Relaxed surfaces of CaIrZn (Cmcm)

Miller indices refer to the conventional cell with roughly a = 4.2 Å, b = 10.4 Å, c = 5.5 Å. A slab's termination, or an adsorbate's site, needn't be the most stable one. Unless it was free, the lattice is the bulk crystal's, which may come from another functional.

A (010) slab (6 Ca, 6 Ir and 6 Zn atoms), relaxed in r2SCAN:
18
Lattice="4.1532 0 0 0 5.4958 0 0 0 29.777" pbc="T T F"
Ca 0 1.374 7.69
Ir 0 4.122 9.389
Zn 2.077 2.769 9.76
Zn 2.077 5.475 9.76
Ir 0 1.374 10.309
Ca 0 4.122 12.119
Ca 2.077 1.374 12.592
Ir 2.077 4.122 14.367
Zn 0 0 14.889
Zn 0 2.748 14.889
Ir 2.077 1.374 15.41
Ca 2.077 4.122 17.185
Ca 0 1.374 17.658
Ir 0 4.122 19.468
Zn 2.077 0.021 20.017
Zn 2.077 2.727 20.017
Ir 0 1.374 20.388
Ca 0 4.122 22.087

A (001) slab (12 Ca, 12 Ir and 12 Zn atoms), relaxed in r2SCAN:
36
Lattice="5.4953 0 0 -2.3564 7.6904 0 0 0 31.5074" pbc="T T F"
Zn -2.055 7.588 7.675
Ca 4.05 2.812 8.397
Ca 0.452 6.473 8.612
Ir 1.224 1.676 9.127
Ir 3.059 5.578 9.111
Zn 1.6 3.868 10.195
Zn 3.14 7.668 10.373
Ca 2.944 1.048 11.481
Ca -0.968 4.861 11.508
Ir 0.351 2.13 11.664
Ir 1.893 5.929 11.692
Zn 5.472 0.018 13.031
Zn 1.565 3.841 13.032
Ca 0.203 6.641 14.343
Ir 1.239 1.739 14.393
Ca 4.138 2.799 14.355
Ir 2.808 5.581 14.385
Zn -2.355 7.686 15.75
Zn 1.568 3.85 15.758
Ir 0.331 2.106 17.115
Ir 1.9 5.954 17.122
Ca 2.927 1.046 17.152
Ca -0.99 4.895 17.165
Zn 0.005 0.004 18.475
Zn 1.593 3.827 18.477
Ir 1.219 1.715 19.843
Ir 2.815 5.607 19.816
Ca 4.121 2.797 20.027
Ca 0.181 6.675 20
Zn 1.568 3.867 21.134
Zn 3.108 7.667 21.313
Ir 0.346 2.169 22.381
Ir 1.65 5.958 22.396
Ca -1.239 5.062 22.896
Ca 3.015 1.034 23.11
Zn 1.268 3.948 23.832

A (021) slab (16 Ca, 16 Ir and 16 Zn atoms), relaxed in r2SCAN:
48
Lattice="7.7719 0 0 2.2194 8.0043 0 0 0 29.9541" pbc="T T F"
Zn 7.726 0.022 7.843
Ca 5.842 2.639 8.272
Ca 6.995 6.734 8.272
Ir 1.256 1.755 9.063
Ir 2.372 5.86 9.053
Zn 3.085 3.466 9.21
Zn 4.277 7.422 9.314
Ir 3.857 1.106 9.938
Ir 5.008 5.055 9.9
Ca 8.043 4.233 10.422
Ca 6.934 0.235 10.594
Zn 5.023 2.921 11.238
Zn 6.136 6.914 11.223
Ca 3.057 5.606 11.927
Ca 1.94 1.627 11.956
Ir 6.215 4.741 12.544
Ir 5.048 0.754 12.575
Zn 6.926 2.379 13.135
Zn 8.045 6.399 13.127
Ir 7.683 0.025 13.695
Ir 8.779 4.03 13.661
Ca 4.131 3.168 14.211
Ca 5.249 7.16 14.2
Zn 1.109 1.863 14.983
Zn 2.222 5.833 14.971
Ca 6.971 4.528 15.743
Ca 5.854 0.536 15.755
Ir 2.323 3.666 16.293
Ir 3.42 7.671 16.259
Zn 3.057 1.297 16.827
Zn 4.177 5.317 16.819
Ir 4.887 2.955 17.41
Ir 6.055 6.942 17.379
Ca 8.046 2.09 18.027
Ca 9.162 6.069 17.998
Zn 4.967 0.782 18.731
Zn 6.08 4.776 18.716
Ca 4.169 7.461 19.36
Ca 3.06 3.463 19.532
Ir 7.246 6.59 20.016
Ir 6.095 2.641 20.054
Zn 6.826 0.274 20.64
Zn 8.018 4.23 20.744
Ir 0.958 1.836 20.901
Ir 2.075 5.942 20.892
Ca 4.108 0.962 21.682
Ca 5.261 5.057 21.682
Zn 3.376 7.674 22.111

A (112) slab (10 Ca, 10 Ir and 10 Zn atoms), relaxed in r2SCAN:
30
Lattice="5.4953 0 0 2.3564 9.4523 0 0 0 24.9694" pbc="T T F"
Ca 4.02 0.528 7.33
Zn 5.687 3.073 7.97
Zn 4.033 7.769 8.002
Ir 4.384 5.254 8.193
Ir 1.238 0.783 8.314
Ca 6.923 6.281 8.332
Ca 2.632 3.227 9.593
Ir 2.618 8.456 10.125
Zn 5.47 1.553 10.276
Zn 3.926 6.316 10.336
Ir 5.212 4.055 10.387
Ca 5.255 9.364 10.698
Ca 6.499 6.382 11.976
Ir 4.26 2.211 12.352
Zn 0 0 12.485
Zn 3.926 4.726 12.485
Ir 3.592 7.242 12.617
Ca 1.352 3.071 12.994
Ca 2.596 0.088 14.271
Zn 3.926 3.136 14.633
Ir 2.64 5.397 14.583
Zn 2.382 7.899 14.693
Ir 5.234 0.996 14.844
Ca 5.22 6.225 15.376
Ca 0.929 3.171 16.638
Ir 6.613 8.669 16.656
Ir 3.467 4.198 16.776
Zn 3.819 1.683 16.967
Zn 2.164 6.38 17
Ca 3.831 8.925 17.64
